Relaxed surfaces of BiTiO3Br (C2/m)

Miller indices refer to the conventional cell with roughly a = 9.7 Å, b = 3.9 Å, c = 12.0 Å, beta = 105.9°. A slab's termination, or an adsorbate's site, needn't be the most stable one. Unless it was free, the lattice is the bulk crystal's, which may come from another functional.

A (001) slab (2 Bi, 2 Br, 6 O and 2 Ti atoms), relaxed in r2SCAN+rVV10:
12
Lattice="3.886 0 0 -1.943 4.8473 0 0 0 23.2263" pbc="T T F"
Br 1.943 2.883 7.339
Bi 0 4.797 8.655
O 0 0.834 9.365
O 0 3.571 10.431
O 1.943 1.39 11.042
Ti 0 1.765 10.976
O 0 0.122 12.184
Ti 0 4.594 12.25
O 0 2.789 12.796
O 1.943 0.679 13.861
Bi 0 1.562 14.572
Br 1.943 3.477 15.887

A (001) slab (4 Bi, 4 Br, 12 O and 4 Ti atoms), relaxed in r2SCAN+rVV10 with the first 16 atoms held:
24
Lattice="3.886 0 0 -1.943 4.8473 0 0 0 34.1005" pbc="T T F"
O 1.943 1.401 11.044
Ti 0 1.772 10.981
O 0 0.111 12.182
Ti 0 4.587 12.245
O 0 2.786 12.798
O 1.943 0.658 13.89
Bi 0 1.549 14.611
Br 1.943 3.526 15.876
Br 0 1.321 18.224
Bi 1.943 3.298 19.489
O 0 4.19 20.211
O 1.943 2.061 21.303
Ti 1.943 0.26 21.855
O 1.943 4.736 21.918
Ti 1.943 3.075 23.119
O 0 3.446 23.056
Br 1.943 2.887 7.341
Bi 0 4.807 8.656
O 0 0.839 9.367
O 0 3.577 10.432
O 1.943 1.271 23.668
O 1.943 4.008 24.733
Bi 1.943 0.04 25.444
Br 0 1.96 26.759
